Relaxed structures from a DFT study of CH3N(CH2)CH2CH2N(CH3)CH3 adsorbed on Al/Ni-terminated NiAl(110)

They can include metastable forms and reference structures, such as a clean host or a free molecule. Learned potentials proposed many of the starting structures, and made any amorphous part.

A slab (Al32C6H15N2Ni32), relaxed in rev-vdW-DF2 with the first 32 atoms held:
87
Lattice="9.9787 0 0 -3.3262 9.408 0 0 0 22.5" pbc="T T F"
Ni 0 0 6
Al 2.495 0 6
Ni 4.989 0 6
Al 7.484 0 6
Al -0.832 2.352 6
Ni 1.663 2.352 6
Al 4.158 2.352 6
Ni 6.652 2.352 6
Ni -1.663 4.704 6
Al 0.832 4.704 6
Ni 3.326 4.704 6
Al 5.821 4.704 6
Al -2.495 7.056 6
Ni 0 7.056 6
Al 2.495 7.056 6
Ni 4.989 7.056 6
Al 0.832 1.176 8.037
Ni 3.326 1.176 8.037
Al 5.821 1.176 8.037
Ni 8.316 1.176 8.037
Ni 0 3.528 8.037
Al 2.495 3.528 8.037
Ni 4.989 3.528 8.037
Al 7.484 3.528 8.037
Al -0.832 5.88 8.037
Ni 1.663 5.88 8.037
Al 4.158 5.88 8.037
Ni 6.653 5.88 8.037
Ni -1.663 8.232 8.037
Al 0.832 8.232 8.037
Ni 3.326 8.232 8.037
Al 5.821 8.232 8.037
Al 9.124 2.326 10.015
Ni 6.636 2.351 10.017
Ni -1.644 4.712 10.043
Ni 3.342 4.717 10.046
Al 5.838 4.719 10.042
Ni -0.011 7.05 10.037
Al 7.485 7.034 10.037
Al 2.502 7.089 10.027
Ni 4.993 7.069 10.027
Ni 6.641 9.371 10.018
Al 2.486 0.008 10.081
Ni 4.95 0.034 10.075
Al 7.466 0.001 10.058
Ni 1.657 2.372 10.067
Al 4.129 2.352 10.107
Al 0.839 4.721 10.062
Ni -0.032 3.47 11.889
Ni 1.711 5.943 11.934
Ni 8.316 1.162 11.981
Ni 5.036 3.582 11.953
Ni 6.699 5.887 11.992
Ni -1.689 8.123 11.961
Ni 3.321 8.246 11.992
Al 0.81 1.121 12.067
Ni 3.251 1.175 12.146
Al 7.486 3.516 12.118
Al 4.196 5.911 12.144
Al 0.822 8.228 12.108
Al 5.82 1.198 12.15
Al 2.505 3.597 12.219
Al 5.821 8.223 12.189
Al -0.774 5.817 12.402
C 2.425 1.666 13.986
H 0.266 3.2 14.119
N 2.346 3.161 14.247
H 1.489 1.212 14.369
H 1.605 5.596 14.393
H 3.227 1.23 14.602
H 4.413 3.269 14.618
N -0.452 5.62 14.734
C 1.035 3.55 14.838
H -1.435 7.48 14.934
H 0.346 7.575 14.856
H 8.414 3.822 14.96
C 3.474 3.595 15.093
C 0.895 5.061 15.053
H 7.479 5.325 15.1
H 3.499 4.692 15.164
C -0.5 6.999 15.258
C -1.543 4.847 15.355
H 0.893 2.99 15.783
H 3.386 3.153 16.102
H 1.141 5.323 16.101
H -0.44 6.994 16.364
H -1.426 4.816 16.456

A slab (Al32C6H15N2Ni32), relaxed in rev-vdW-DF2 with the first 32 atoms held:
87
Lattice="9.9787 0 0 -3.3262 9.408 0 0 0 22.5" pbc="T T F"
Ni 0 0 6
Al 2.495 0 6
Ni 4.989 0 6
Al 7.484 0 6
Al -0.832 2.352 6
Ni 1.663 2.352 6
Al 4.158 2.352 6
Ni 6.652 2.352 6
Ni -1.663 4.704 6
Al 0.832 4.704 6
Ni 3.326 4.704 6
Al 5.821 4.704 6
Al -2.495 7.056 6
Ni 0 7.056 6
Al 2.495 7.056 6
Ni 4.989 7.056 6
Al 0.832 1.176 8.037
Ni 3.326 1.176 8.037
Al 5.821 1.176 8.037
Ni 8.316 1.176 8.037
Ni 0 3.528 8.037
Al 2.495 3.528 8.037
Ni 4.989 3.528 8.037
Al 7.484 3.528 8.037
Al -0.832 5.88 8.037
Ni 1.663 5.88 8.037
Al 4.158 5.88 8.037
Ni 6.653 5.88 8.037
Ni -1.663 8.232 8.037
Al 0.832 8.232 8.037
Ni 3.326 8.232 8.037
Al 5.821 8.232 8.037
Ni 5.001 0.004 10.015
Al 7.494 0.017 10.034
Ni 1.643 2.337 9.997
Al 4.151 2.348 10.035
Al 9.136 2.344 10.03
Ni 6.642 2.363 10.028
Ni 8.312 4.696 10.021
Al -2.491 7.051 10.048
Al -0.826 9.4 10.041
Al 0.839 4.707 10.074
Ni 3.345 4.743 10.092
Al 5.823 4.718 10.057
Ni 0.029 7.033 10.066
Al 2.499 7.048 10.097
Ni 4.99 7.075 10.098
Ni 6.645 9.377 10.053
Ni 4.969 3.521 11.944
Ni 3.389 8.309 11.95
Ni 3.324 1.168 11.974
Ni 8.311 1.19 11.962
Ni -0.055 3.48 11.953
Al 2.463 3.48 12.04
Ni 6.647 5.917 11.985
Ni -1.657 8.222 11.957
Al 0.837 1.181 12.106
Al -0.863 5.864 12.128
Ni 1.638 5.879 12.124
Al 0.848 8.262 12.105
Al 5.816 1.191 12.155
Al 7.453 3.546 12.159
Al 4.167 5.867 12.325
Al 5.851 8.281 12.441
C 2.083 5.719 14.076
N 3.573 5.765 14.353
H 3.543 7.838 14.401
H 1.682 4.791 14.508
H 3.699 3.674 14.622
H 1.605 6.555 14.61
H -2.032 7.606 14.736
N 5.996 8.425 14.747
H 5.968 6.353 14.791
H -2.09 9.382 14.773
H 9.13 1.11 14.897
H 7.593 0.24 14.969
C 3.992 4.593 15.149
C 3.916 7.023 15.051
C -2.564 8.47 15.159
C 8.641 0.209 15.292
H 5.085 4.568 15.258
C 5.42 7.172 15.29
H 3.354 7.065 16.003
H 3.508 4.622 16.143
H -2.492 8.455 16.263
H 8.697 0.209 16.397
H 5.648 7.118 16.373

A slab (Al32C6H15N2Ni32), relaxed in rev-vdW-DF2 with the first 32 atoms held:
87
Lattice="9.9787 0 0 -3.3262 9.408 0 0 0 22.5" pbc="T T F"
Ni 0 0 6
Al 2.495 0 6
Ni 4.989 0 6
Al 7.484 0 6
Al -0.832 2.352 6
Ni 1.663 2.352 6
Al 4.158 2.352 6
Ni 6.652 2.352 6
Ni -1.663 4.704 6
Al 0.832 4.704 6
Ni 3.326 4.704 6
Al 5.821 4.704 6
Al -2.495 7.056 6
Ni 0 7.056 6
Al 2.495 7.056 6
Ni 4.989 7.056 6
Al 0.832 1.176 8.037
Ni 3.326 1.176 8.037
Al 5.821 1.176 8.037
Ni 8.316 1.176 8.037
Ni 0 3.528 8.037
Al 2.495 3.528 8.037
Ni 4.989 3.528 8.037
Al 7.484 3.528 8.037
Al -0.832 5.88 8.037
Ni 1.663 5.88 8.037
Al 4.158 5.88 8.037
Ni 6.653 5.88 8.037
Ni -1.663 8.232 8.037
Al 0.832 8.232 8.037
Ni 3.326 8.232 8.037
Al 5.821 8.232 8.037
Al 7.474 0.012 10.043
Ni 1.656 2.373 10.034
Al 4.16 2.359 10.049
Ni 6.65 2.362 10.035
Ni -1.664 4.708 10.033
Al 0.819 4.693 10.031
Ni 3.309 4.688 10.028
Al 5.826 4.719 10.028
Ni 5.003 7.06 10.01
Al -0.845 9.396 10.027
Ni 6.639 9.405 10.013
Ni 4.981 0.001 10.149
Al 9.141 2.355 10.056
Al -2.494 7.053 10.052
Ni 0.008 7.061 10.063
Al 2.49 7.065 10.073
Ni 3.247 1.193 11.889
Ni 5.003 3.565 11.934
Ni 1.63 5.795 11.937
Ni 8.287 1.176 11.977
Ni 0.011 3.541 11.979
Ni 6.651 5.88 11.977
Ni -1.671 8.237 11.964
Ni 3.398 8.266 11.951
Al 0.79 1.175 12.107
Al 4.156 5.887 12.068
Al 7.49 3.532 12.154
Al -0.841 5.88 12.175
Al 5.836 8.237 12.159
Al 5.786 1.231 12.298
Al 0.821 8.216 12.295
Al 2.51 3.521 12.402
H 3.27 1.026 14.028
C 1.757 8.629 14.13
H 2.755 8.148 14.167
N 5.298 0.692 14.348
H 4.814 3.248 14.417
N 2.753 3.445 14.697
C 4.016 1.271 14.817
H 3.714 5.329 14.799
H 1.928 5.387 14.828
H 7.31 0.499 14.93
H 1.486 1.753 14.961
H 0.68 3.332 15.033
H 1.18 8.204 14.979
C 4.038 2.778 15.053
C 2.81 4.837 15.188
C 6.384 0.947 15.317
C 1.589 2.785 15.322
H 6.549 2.03 15.424
H 3.703 0.727 15.73
H 4.275 3.008 16.111
H 6.135 0.507 16.3
H 2.841 4.851 16.294
H 1.688 2.782 16.424

A slab (Al32C6H15N2Ni32), relaxed in rev-vdW-DF2 with the first 32 atoms held:
87
Lattice="9.9787 0 0 -3.3262 9.408 0 0 0 22.5" pbc="T T F"
Ni 0 0 6
Al 2.495 0 6
Ni 4.989 0 6
Al 7.484 0 6
Al -0.832 2.352 6
Ni 1.663 2.352 6
Al 4.158 2.352 6
Ni 6.652 2.352 6
Ni -1.663 4.704 6
Al 0.832 4.704 6
Ni 3.326 4.704 6
Al 5.821 4.704 6
Al -2.495 7.056 6
Ni 0 7.056 6
Al 2.495 7.056 6
Ni 4.989 7.056 6
Al 0.832 1.176 8.037
Ni 3.326 1.176 8.037
Al 5.821 1.176 8.037
Ni 8.316 1.176 8.037
Ni 0 3.528 8.037
Al 2.495 3.528 8.037
Ni 4.989 3.528 8.037
Al 7.484 3.528 8.037
Al -0.832 5.88 8.037
Ni 1.663 5.88 8.037
Al 4.158 5.88 8.037
Ni 6.653 5.88 8.037
Ni -1.663 8.232 8.037
Al 0.832 8.232 8.037
Ni 3.326 8.232 8.037
Al 5.821 8.232 8.037
Ni 0.008 0.018 10.044
Ni 4.98 0.011 10.034
Al 7.487 0.003 10.05
Ni 1.655 2.317 10.046
Ni 6.635 2.369 10.04
Al 0.824 4.7 10.043
Ni 3.329 4.702 10.036
Ni 8.306 4.71 10.027
Ni 0.003 7.041 10.022
Al -2.493 7.061 10.049
Al 2.494 7.062 10.048
Ni 5 7.063 10.016
Al 4.162 2.369 10.088
Al 9.145 2.353 10.05
Al 5.802 4.687 10.12
Al -0.835 9.397 10.053
Ni 3.298 1.127 11.98
Ni 8.331 1.192 11.972
Ni -0.011 3.52 11.97
Ni 1.666 5.87 11.967
Ni 6.678 5.926 11.986
Ni -1.665 8.242 11.977
Ni 3.327 8.242 11.977
Al 5.839 1.166 12.091
Al 2.46 3.528 12.055
Al 7.484 3.544 12.122
Al 4.164 5.918 12.094
Al 0.832 8.2 12.132
Al 5.818 8.249 12.141
Al -0.825 5.88 12.162
Ni 4.932 3.485 12.251
Al 0.825 1.183 12.45
H 3.428 1.185 13.95
C 4.508 3.685 14.35
H 3.594 4.285 14.46
H 6.072 1.278 14.618
H 5.369 4.306 14.628
N 0.896 1.299 14.747
H 1.873 3.144 14.706
H 8.762 1.295 14.784
H -0.472 2.911 14.81
H -1.451 8.821 14.86
C 3.381 1.604 15.016
H 6.767 8.773 15.051
C -0.385 1.885 15.197
C 1.99 2.183 15.236
N 4.453 2.543 15.196
C -2.308 9.344 15.306
C 5.721 1.904 15.474
H 3.554 0.748 15.686
H 6.488 2.667 15.665
H -0.434 1.891 16.303
H 1.838 2.383 16.316
H 5.628 1.25 16.353
H -2.205 9.384 16.407

A slab (Al32C6H15N2Ni32), relaxed in rev-vdW-DF2 with the first 32 atoms held:
87
Lattice="9.9787 0 0 -3.3262 9.408 0 0 0 22.5" pbc="T T F"
Ni 0 0 6
Al 2.495 0 6
Ni 4.989 0 6
Al 7.484 0 6
Al -0.832 2.352 6
Ni 1.663 2.352 6
Al 4.158 2.352 6
Ni 6.652 2.352 6
Ni -1.663 4.704 6
Al 0.832 4.704 6
Ni 3.326 4.704 6
Al 5.821 4.704 6
Al -2.495 7.056 6
Ni 0 7.056 6
Al 2.495 7.056 6
Ni 4.989 7.056 6
Al 0.832 1.176 8.037
Ni 3.326 1.176 8.037
Al 5.821 1.176 8.037
Ni 8.316 1.176 8.037
Ni 0 3.528 8.037
Al 2.495 3.528 8.037
Ni 4.989 3.528 8.037
Al 7.484 3.528 8.037
Al -0.832 5.88 8.037
Ni 1.663 5.88 8.037
Al 4.158 5.88 8.037
Ni 6.653 5.88 8.037
Ni -1.663 8.232 8.037
Al 0.832 8.232 8.037
Ni 3.326 8.232 8.037
Al 5.821 8.232 8.037
Ni 9.97 0.016 10.023
Ni 1.66 2.346 10.021
Al -2.482 7.076 10.028
Ni 0.015 7.054 10.027
Ni 4.991 7.052 10.03
Al -0.845 9.398 10.039
Ni 1.644 9.389 10.018
Al 4.151 9.399 10.039
Al 4.163 2.344 10.06
Al -0.828 2.366 10.053
Ni 6.671 2.37 10.071
Al 0.843 4.707 10.054
Ni 3.363 4.679 10.085
Al 5.824 4.69 10.1
Ni 8.306 4.71 10.063
Al 2.504 7.04 10.058
Ni 8.294 1.185 11.943
Ni 6.691 5.968 11.937
Ni 3.276 1.126 11.951
Ni -0.004 3.543 11.981
Ni 1.682 5.883 11.996
Ni -1.665 8.243 11.98
Ni 3.319 8.223 11.984
Al 5.805 1.143 12.069
Al 2.457 3.512 12.131
Ni 4.954 3.481 12.078
Al -0.804 5.901 12.142
Al 5.815 8.266 12.124
Al 0.805 1.185 12.165
Al 4.175 5.887 12.19
Al 0.831 8.226 12.179
Al 7.503 3.551 12.318
C 5.512 3.027 13.967
H 6.694 5.619 14.125
H 5.432 1.99 14.337
N 6.889 3.526 14.326
H 4.737 3.591 14.501
H 7.645 1.593 14.709
C 6.872 4.886 14.942
H 5.811 7.534 15.035
H 4.052 7.801 15.007
C 7.607 2.575 15.204
H 8.639 2.926 15.347
H 7.889 5.074 15.317
N 4.641 5.835 15.474
C 4.863 7.274 15.533
H 2.559 6.002 15.608
H 3.204 4.396 16.024
C 5.799 5.107 16.017
C 3.382 5.478 16.117
H 7.099 2.476 16.18
H 5.454 4.141 16.417
H 4.915 7.639 16.585
H 6.238 5.661 16.875
H 3.361 5.749 17.196
